Relaxed structures from a DFT study of randomly placed interstitial H atoms in MoSi2 (I4/mmm); 5.8 per 100 lattice sites

They can include metastable forms, forms that only their symmetry keeps from distorting, and reference structures, such as a clean host or a free molecule. Many lattices were held, and may come from another functional. Learned potentials proposed many of the starting structures, and made any amorphous part.

A periodic cell (11 H, 63 Mo and 126 Si atoms), relaxed in PBEsol with the lattice free:
200
Lattice="-11.234 4.8167 3.9201 6.416 9.6286 7.8357 1.6052 8.0288 -11.7607" pbc="T T T"
Si 1.603 8.035 -9.159
Si -1.6 11.084 -9.186
Si 1.61 11.241 -9.138
Mo 0 6.416 -7.852
Mo -3.193 9.625 -7.837
Mo 0.004 9.632 -7.845
Mo 3.203 9.642 -7.844
Mo -3.222 12.849 -7.814
Mo 0.006 12.846 -7.835
H 1.604 6.408 -6.945
H -4.811 9.603 -6.943
Si -1.561 7.997 -6.566
Si -8.037 11.238 -6.551
Si 1.609 8.169 -6.515
Si -1.569 11.219 -6.547
Si 1.61 11.251 -6.544
Si -4.87 11.367 -6.522
Si -3.182 9.425 -5.26
Si -3.187 12.861 -5.256
Si -3.175 6.388 -5.206
Si -0.012 6.41 -5.204
Si -6.45 9.617 -5.21
Si -0.012 9.645 -5.209
Si 3.219 9.666 -5.206
Si -6.457 12.868 -5.21
Si 0.016 12.851 -5.212
Si 3.207 12.852 -5.214
Si 3.198 16.032 -5.2
Si 6.416 16.027 -5.203
Si -6.435 16.072 -5.211
Si 0.012 16.063 -5.209
H -3.216 11.089 -4.772
H -3.217 14.631 -4.769
Mo -1.597 4.807 -3.919
Mo -4.821 8.013 -3.919
Mo -1.59 8.018 -3.909
Mo 1.604 8.031 -3.936
Mo -8.021 11.239 -3.93
Mo -4.84 11.245 -3.915
Mo -1.596 11.242 -3.907
Mo 1.599 11.245 -3.923
Mo 4.805 11.243 -3.923
Mo 4.811 14.446 -3.923
Mo -4.834 14.46 -3.916
Mo -1.597 14.456 -3.916
Mo 1.602 14.454 -3.921
Si -6.458 9.622 -2.652
Si 0.003 3.205 -2.627
Si -3.198 6.39 -2.635
Si 0.027 6.387 -2.639
Si -9.638 9.479 -2.596
Si -3.212 9.612 -2.636
Si 0.044 9.631 -2.645
Si 3.198 9.65 -2.632
Si 3.209 12.849 -2.632
Si -6.449 12.883 -2.636
Si -3.218 12.88 -2.611
Si 0.027 12.876 -2.63
Si 6.417 16.047 -2.64
Si -6.43 16.078 -2.625
Si -3.216 16.085 -2.606
Si 0.007 16.066 -2.626
Si 3.214 16.051 -2.632
Si -4.965 8 -1.355
Si -4.975 11.26 -1.356
Si -4.808 4.809 -1.29
Si -1.596 4.803 -1.297
Si 1.594 4.812 -1.3
Si -8.02 7.997 -1.294
Si -1.452 8.016 -1.339
Si 1.61 8.032 -1.299
Si -8.023 11.24 -1.291
Si -1.453 11.249 -1.335
Si 4.801 11.242 -1.299
Si 1.62 11.251 -1.299
Si 4.814 14.436 -1.307
Si -4.828 14.469 -1.295
Si -1.601 14.457 -1.299
Si 1.616 14.453 -1.302
Si 1.608 17.639 -1.316
Si 4.815 17.644 -1.317
Si -4.823 17.665 -1.294
Si -1.611 17.654 -1.301
Si -1.601 20.841 -1.291
H -3.215 8.014 -0.89
H -3.219 11.246 -0.896
Mo -3.207 3.218 0.011
Mo 0.004 3.213 -0.003
Mo -6.429 6.413 0.001
Mo -3.206 6.419 0.018
Mo 0.007 6.418 -0.004
Mo 3.197 6.429 -0.005
Mo -9.619 9.621 -0.015
Mo -6.428 9.627 0.004
Mo -3.19 9.634 0.018
Mo 0.006 9.634 -0.002
Mo 3.201 9.634 -0.003
Mo 3.209 12.846 -0.004
Mo -6.434 12.852 -0.006
Mo -3.218 12.851 0.01
Mo 0.008 12.851 0.006
Mo -3.215 16.049 -0.006
Mo -0.002 16.049 -0.007
Mo 3.22 16.053 -0.005
Mo -3.208 19.256 -0.006
Mo -0.004 19.254 -0.004
H -4.811 9.603 0.945
Si -1.579 1.587 1.274
Si -8.033 4.804 1.298
Si -4.837 4.798 1.291
Si -1.572 4.809 1.281
Si 1.598 4.814 1.296
Si -4.867 7.852 1.334
Si -8.057 7.996 1.285
Si -1.539 8.015 1.295
Si 1.608 8.026 1.294
Si 1.631 11.224 1.278
Si 4.806 11.238 1.284
Si -8.059 11.268 1.279
Si -1.562 11.254 1.286
Si -4.866 11.388 1.319
Si 4.819 14.435 1.282
Si -4.842 14.49 1.286
Si -1.607 14.479 1.274
Si 1.629 14.464 1.274
Si 1.575 17.481 1.323
Si -1.616 17.648 1.285
Si -4.821 17.659 1.285
Si -6.42 3.213 2.614
Si -9.633 6.44 2.636
Si -6.458 6.396 2.644
Si 0.015 6.415 2.629
Si 3.194 6.428 2.63
Si -3.168 6.544 2.61
Si -6.602 9.636 2.603
Si -3.04 9.647 2.61
Si 0.027 9.636 2.627
Si 3.198 9.631 2.611
Si 0.165 12.85 2.58
Si 3.22 12.839 2.619
Si 6.395 12.819 2.629
Si -6.464 12.871 2.634
Si -3.326 12.877 2.607
Si -0.026 16.024 2.631
Si -3.224 16.053 2.618
Si -3.216 19.24 2.597
H -3.217 4.78 3.033
H -4.822 9.632 2.973
H -1.56 12.849 3.017
Mo -8.034 4.817 3.921
Mo 1.597 4.82 3.919
Mo -8.035 8.028 3.92
Mo -4.819 8.028 3.923
Mo -1.589 8.033 3.922
Mo 1.602 8.029 3.919
Mo 4.807 8.018 3.912
Mo -4.821 11.246 3.909
Mo -1.592 11.241 3.926
Mo 1.606 11.241 3.92
Mo 4.808 11.239 3.912
Mo -4.827 14.447 3.917
Mo -1.612 14.449 3.923
Mo 1.607 14.446 3.919
Mo -1.612 17.641 3.914
Mo -4.82 17.652 3.913
H 4.807 9.627 4.819
Si -9.643 6.423 5.213
Si -6.463 6.447 5.208
Si 0.012 6.425 5.22
Si 3.2 6.424 5.217
Si -3.171 6.452 5.22
Si 0.011 9.637 5.225
Si -6.479 9.665 5.217
Si -3.166 9.66 5.219
Si -6.434 12.848 5.214
Si -3.224 12.844 5.232
Si 0.019 12.846 5.235
Si 3.211 12.84 5.215
Si -3.227 16.039 5.209
Si -0.02 16.009 5.202
Si 3.063 9.626 5.256
Si -4.822 8.238 6.488
Si -4.819 11.252 6.546
Si -4.815 14.443 6.529
Si -1.62 14.432 6.546
Si -1.598 11.238 6.554
Si 1.597 11.259 6.559
Si 4.809 11.254 6.554
Mo -6.431 9.641 7.838
Mo -3.21 9.633 7.837
Mo 0 9.632 7.839
Mo 3.206 9.63 7.828
Mo -3.215 12.835 7.836
Mo -0.007 12.844 7.842
Mo -3.217 16.044 7.833
Si -4.819 11.235 9.135
Si -1.606 11.235 9.131
Si 1.582 11.213 9.116
Si -4.677 14.439 9.168
Mo -4.813 14.442 11.744

A periodic cell (11 H, 63 Mo and 126 Si atoms), relaxed in PBEsol with the lattice free:
200
Lattice="-11.2357 4.8122 3.9195 6.4213 9.628 7.8366 -1.6032 8.0246 -11.7582" pbc="T T T"
Si -1.604 8.028 -9.143
Si -8.033 11.233 -9.138
Mo -6.423 9.632 -7.829
Mo -3.201 9.624 -7.836
Mo 0.001 9.631 -7.841
H -3.205 11.236 -6.942
Si -4.81 8.009 -6.564
Si -1.585 8.001 -6.564
Si -11.245 11.239 -6.555
Si -8.05 11.255 -6.558
Si -4.957 11.265 -6.523
Si -1.443 11.259 -6.52
Si -8.178 14.444 -6.504
Si -4.678 14.456 -6.511
Si -6.553 9.609 -5.254
Si 0.007 15.853 -5.276
Si -3.193 6.416 -5.219
Si -0.009 6.447 -5.199
Si -3.037 9.603 -5.249
Si 0.028 9.615 -5.207
Si -9.643 9.653 -5.222
Si -9.652 12.819 -5.208
Si -6.436 12.848 -5.19
Si -3.186 12.848 -5.19
Si 0.029 12.853 -5.203
Si 3.217 16.044 -5.218
Si -9.641 16.068 -5.203
Si -6.415 16.069 -5.2
Si -3.196 16.071 -5.205
H -4.756 9.63 -4.827
Mo -1.597 4.818 -3.923
Mo -8.034 8.015 -3.912
Mo -4.804 8.023 -3.916
Mo -1.596 8.03 -3.917
Mo -11.236 11.237 -3.921
Mo -8.025 11.237 -3.909
Mo -4.811 11.243 -3.923
Mo -1.597 11.24 -3.927
Mo 1.609 11.235 -3.919
Mo -8.032 14.438 -3.927
Mo -4.805 14.442 -3.931
Mo -1.599 14.446 -3.917
Mo 1.615 14.446 -3.917
Mo -8.02 17.646 -3.923
Mo 1.618 17.649 -3.914
Mo 4.815 17.648 -3.923
Mo -1.609 17.656 -3.913
H -8.087 9.627 -2.962
Si -0.026 3.186 -2.633
Si -6.428 6.419 -2.648
Si -3.157 6.438 -2.636
Si -0.013 6.419 -2.631
Si -9.826 9.622 -2.593
Si -6.276 9.635 -2.592
Si -3.182 9.637 -2.605
Si -0.018 9.65 -2.63
Si -3.203 12.843 -2.622
Si 0.002 12.846 -2.62
Si 3.067 12.838 -2.584
Si -9.652 12.86 -2.635
Si -6.394 12.869 -2.631
Si -9.615 16.048 -2.628
Si -6.416 16.049 -2.636
Si -3.215 16.046 -2.627
Si 0.003 16.038 -2.608
Si 3.219 16.048 -2.625
Si 0 19.257 -2.598
Si -4.799 4.999 -1.351
Si -1.597 4.813 -1.294
Si -8.037 7.854 -1.312
Si -11.258 7.988 -1.282
Si -4.794 8.004 -1.284
Si -1.595 8.026 -1.287
Si 1.614 8.16 -1.33
Si -1.598 11.233 -1.302
Si 1.596 11.217 -1.284
Si -4.795 11.26 -1.284
Si -8.023 11.406 -1.311
Si -8.025 14.452 -1.302
Si -4.807 14.451 -1.304
Si -1.602 14.452 -1.307
Si 1.6 14.47 -1.285
Si -8.027 17.65 -1.313
Si -4.806 17.661 -1.319
Si -1.611 17.656 -1.299
Si 1.613 17.658 -1.298
Si -4.817 20.86 -1.303
H 1.607 6.407 -0.895
H -8.04 9.633 -0.945
Mo -3.196 3.208 0.005
Mo -0.005 3.208 0
Mo -9.638 6.411 0.001
Mo -6.419 6.411 -0.003
Mo -3.2 6.419 0.001
Mo -0.004 6.423 0.005
Mo -9.639 9.622 0.001
Mo -6.415 9.622 -0.013
Mo -3.211 9.626 -0.002
Mo 0.004 9.627 0.003
Mo 3.212 9.623 0
Mo -9.63 12.845 0.011
Mo -6.411 12.845 -0.001
Mo -3.213 12.844 0.009
Mo 0.01 12.84 0.01
Mo 3.206 12.837 -0.008
Mo -6.418 16.043 -0.011
Mo -3.215 16.049 -0.005
Mo 0.003 16.055 -0.001
Mo 3.217 16.054 -0.003
Mo -6.42 19.261 -0.008
Mo -3.212 19.26 -0.003
H -6.437 17.651 0.892
H -1.601 12.824 0.951
Si -1.597 1.597 1.295
Si -8.038 4.809 1.295
Si -4.812 4.825 1.309
Si -1.596 4.816 1.296
Si 1.605 4.804 1.306
Si -8.013 7.999 1.297
Si -4.813 8.017 1.293
Si -1.6 8.024 1.302
Si 1.613 8.027 1.31
Si -1.606 11.063 1.321
Si -8.001 11.241 1.295
Si -4.832 11.206 1.287
Si 1.629 11.211 1.29
Si 4.802 14.44 1.293
Si -8.002 14.458 1.282
Si -4.828 14.472 1.282
Si 1.631 14.468 1.283
Si -1.601 14.606 1.311
Si -1.618 17.642 1.278
Si -4.685 17.659 1.319
Si -3.212 3.201 2.608
Si 0.016 3.206 2.606
Si -9.641 6.401 2.623
Si -6.442 6.415 2.61
Si -3.2 6.423 2.606
Si 0.012 6.423 2.621
Si 3.222 6.421 2.621
Si -9.64 9.477 2.586
Si -6.425 9.621 2.626
Si -3.237 9.61 2.636
Si 0.038 9.613 2.639
Si 3.219 9.619 2.627
Si -6.426 12.835 2.624
Si -3.387 12.831 2.606
Si 0.174 12.837 2.609
Si 3.221 12.834 2.622
Si -6.433 16.024 2.639
Si -3.231 16.039 2.642
Si 0.033 16.058 2.627
Si -6.424 19.277 2.635
H -1.619 12.839 2.966
Mo -8.03 4.814 3.916
Mo -4.819 4.811 3.91
Mo -1.606 4.82 3.914
Mo 1.608 4.819 3.917
Mo -8.029 8.021 3.916
Mo -4.822 8.023 3.913
Mo -1.607 8.024 3.916
Mo 1.611 8.014 3.927
Mo -8.017 11.227 3.92
Mo -4.823 11.221 3.918
Mo -1.606 11.227 3.91
Mo 1.614 11.23 3.936
Mo 4.813 11.225 3.917
Mo -4.824 14.441 3.918
Mo -1.607 14.452 3.91
Mo 1.618 14.457 3.924
Mo -4.82 17.647 3.907
H -4.832 6.418 4.817
Si -9.642 6.414 5.209
Si -0.021 6.407 5.195
Si 3.252 6.401 5.191
Si -6.425 9.62 5.218
Si -3.215 9.628 5.216
Si -0.024 9.618 5.197
Si 3.252 9.609 5.197
Si -6.419 12.834 5.218
Si -3.228 12.83 5.226
Si -0.019 12.845 5.209
Si 3.252 12.847 5.194
Si -6.431 16.048 5.215
Si -3.253 16.023 5.21
Si -4.814 11.225 6.543
Si -1.614 11.23 6.545
Si 1.614 11.226 6.49
Si 4.824 11.223 6.543
Si -4.82 14.428 6.547
Si -1.614 14.43 6.543
H 1.608 9.471 6.988
H 1.612 12.976 6.982
Mo -3.205 9.627 7.835
Mo -6.414 12.83 7.834
Mo -3.206 12.837 7.833
Mo -0.006 12.836 7.839
Si -4.81 11.235 9.123
Si -1.613 11.237 9.133
Si -4.818 14.427 9.13

A periodic cell (11 H, 63 Mo and 126 Si atoms), relaxed in PBEsol with the lattice free:
200
Lattice="-4.8147 -4.8103 11.7568 -9.6385 9.6278 -0.0007 -6.4257 -9.6271 -7.843" pbc="T T T"
Si -8.008 -8.043 -6.563
Si -11.275 -4.799 -6.525
Si -14.456 -1.606 -6.543
Si -6.258 -6.41 -5.261
Si -9.764 -6.388 -5.241
Si -12.861 -3.208 -5.209
Si -9.635 -3.21 -5.21
Si -16.035 0.023 -5.209
Si -12.854 -0.003 -5.212
H -8.002 -6.421 -4.828
Mo -8.027 -8.028 -3.919
Mo -14.456 -4.813 -3.918
Mo -11.246 -4.81 -3.923
Mo -8.03 -4.807 -3.92
Mo -4.815 -4.808 -3.92
Mo -17.656 -1.602 -3.93
Mo -14.454 -1.604 -3.909
Mo -11.248 -1.61 -3.921
Mo -8.026 -1.613 -3.922
Mo -14.451 1.61 -3.912
Mo -11.246 1.606 -3.91
Si -12.829 -0.002 -2.65
Si -9.66 -9.471 -2.596
Si -12.857 -6.417 -2.624
Si -9.657 -6.405 -2.612
Si -6.419 -6.386 -2.626
Si -16.058 -3.232 -2.635
Si -12.842 -3.234 -2.631
Si -9.639 -3.209 -2.626
Si -6.416 -3.206 -2.63
Si -3.206 -3.198 -2.631
Si -16.067 0 -2.649
Si -9.621 -0.043 -2.628
Si -6.422 -0.014 -2.635
Si -12.844 3.241 -2.64
Si -9.629 3.25 -2.63
Si -11.277 -8.008 -1.292
Si -8.022 -8.004 -1.289
Si -14.452 -4.812 -1.297
Si -11.246 -4.804 -1.296
Si -8.049 -4.807 -1.312
Si -4.805 -4.806 -1.312
Si -17.793 -1.605 -1.321
Si -14.305 -1.608 -1.334
Si -11.241 -1.612 -1.3
Si -8.034 -1.614 -1.3
Si -4.821 -1.607 -1.319
Si -1.581 -1.607 -1.318
Si -14.587 1.608 -1.334
Si -11.089 1.605 -1.336
Si -8.045 1.597 -1.313
Si -4.812 1.588 -1.322
Si -11.239 4.824 -1.301
Si -8.043 4.816 -1.303
H -16.046 -1.605 -0.895
H -12.834 1.611 -0.903
Mo -12.844 -9.624 0.003
Mo -9.642 -9.618 -0.018
Mo -16.058 -6.407 0.006
Mo -12.845 -6.409 -0.004
Mo -9.634 -6.417 -0.009
Mo -6.423 -6.421 -0.008
Mo -16.066 -3.209 0.013
Mo -12.841 -3.202 0.01
Mo -9.638 -3.205 -0.001
Mo -6.426 -3.203 -0.005
Mo -3.206 -3.212 -0.004
Mo -16.062 0.013 0.003
Mo -12.844 0.001 0.005
Mo -9.636 -0.003 -0.003
Mo -6.431 -0.011 -0.007
Mo -3.207 0.007 -0.007
Mo -12.843 3.222 0.004
Mo -9.636 3.212 -0.002
Mo -6.439 3.208 -0.002
Mo -3.222 3.206 0.009
Mo -9.63 6.414 -0.002
Mo -6.43 6.409 -0.001
H -6.448 -4.811 0.902
H -3.202 -1.603 0.9
H -6.477 1.598 0.901
Si -11.229 -11.252 1.275
Si -14.43 -7.996 1.261
Si -11.231 -7.997 1.279
Si -8.039 -8.018 1.295
Si -17.715 -4.819 1.268
Si -14.426 -4.817 1.27
Si -11.23 -4.833 1.284
Si -8.189 -4.813 1.334
Si -4.684 -4.816 1.332
Si -17.706 -1.577 1.294
Si -14.442 -1.577 1.303
Si -11.226 -1.582 1.287
Si -8.041 -1.609 1.298
Si -4.962 -1.609 1.329
Si -1.449 -1.608 1.329
Si -14.46 1.611 1.315
Si -11.233 1.611 1.316
Si -8.2 1.598 1.345
Si -4.708 1.573 1.315
Si -11.226 4.814 1.295
Si -8.034 4.816 1.298
Si -12.698 -9.627 2.577
Si -9.632 -9.62 2.618
Si -12.838 -6.41 2.62
Si -9.646 -6.439 2.638
Si -6.429 -6.442 2.639
Si -16.061 -6.27 2.577
Si -19.285 -3.205 2.614
Si -16.209 -3.195 2.584
Si -12.702 -3.204 2.592
Si -9.642 -3.186 2.641
Si -3.193 -3.226 2.636
Si -16.064 0.007 2.626
Si -12.844 0.005 2.633
Si -9.651 -0.023 2.649
Si -3.194 0.012 2.633
Si -12.835 3.188 2.641
Si -9.647 3.233 2.645
Si -6.446 3.232 2.643
Si -9.616 6.396 2.638
Si -6.447 -3.217 2.652
Si -6.452 0.004 2.653
H -14.46 -9.612 3.023
H -16.051 -8.028 3.017
H -14.461 -3.209 3.031
Mo -11.236 -11.23 3.922
Mo -14.435 -8.001 3.934
Mo -11.239 -8.02 3.913
Mo -8.032 -8.02 3.913
Mo -20.872 -4.81 3.913
Mo -17.672 -4.818 3.915
Mo -14.453 -4.826 3.932
Mo -11.238 -4.813 3.918
Mo -8.037 -4.816 3.908
Mo -4.819 -4.817 3.907
Mo -17.673 -1.601 3.913
Mo -14.456 -1.592 3.931
Mo -11.24 -1.6 3.924
Mo -8.032 -1.603 3.924
Mo -4.832 -1.602 3.905
Mo -14.454 1.605 3.917
Mo -11.236 1.609 3.922
Mo -8.035 1.609 3.915
Mo -4.821 1.609 3.907
Mo -11.24 4.815 3.923
H -3.223 -1.616 4.799
Si -12.823 -9.602 5.213
Si -9.619 -9.59 5.199
Si -16.091 -6.416 5.22
Si -12.808 -6.424 5.208
Si -9.622 -6.413 5.216
Si -6.429 -6.418 5.209
Si -19.252 -3.225 5.199
Si -16.094 -3.205 5.214
Si -12.806 -3.205 5.217
Si -9.63 -3.212 5.219
Si -6.434 -3.217 5.217
Si -16.086 0.025 5.201
Si -12.82 0.024 5.207
Si -9.629 0.006 5.224
Si -6.438 0.003 5.222
Si -12.849 3.198 5.216
Si -9.631 3.206 5.222
Si -3.228 -3.375 5.25
Si -11.228 -8.013 6.543
Si -8.024 -8.011 6.542
Si -14.447 -4.964 6.505
Si -11.229 -4.818 6.543
Si -8.031 -4.814 6.54
Si -4.847 -4.834 6.55
Si -17.655 -1.591 6.539
Si -11.23 -1.595 6.537
Si -8.033 -1.604 6.543
Si -14.453 -1.449 6.5
Si -14.458 1.618 6.536
Si -11.234 1.61 6.544
Si -8.035 1.606 6.545
Si -4.857 -1.604 6.551
Si -11.219 4.795 6.551
H -14.46 -3.205 6.924
Mo -9.631 -6.417 7.836
Mo -6.422 -6.419 7.835
Mo -12.848 -3.216 7.835
Mo -9.638 -3.21 7.837
Mo -6.422 -3.211 7.834
Mo -3.216 -3.212 7.826
Mo -16.06 0.008 7.834
Mo -12.846 0.007 7.834
Mo -12.853 3.212 7.832
Mo -9.637 0.001 7.854
Si -8.023 -4.816 9.12
Si -4.821 -4.816 9.127
Si -11.287 -1.645 9.092
Si -8.009 -1.633 9.104
Si -14.453 1.613 9.123
Si -11.269 1.63 9.105
Si -9.789 -0.16 10.37
Si -6.412 -3.208 10.455
Si -12.855 3.21 10.457
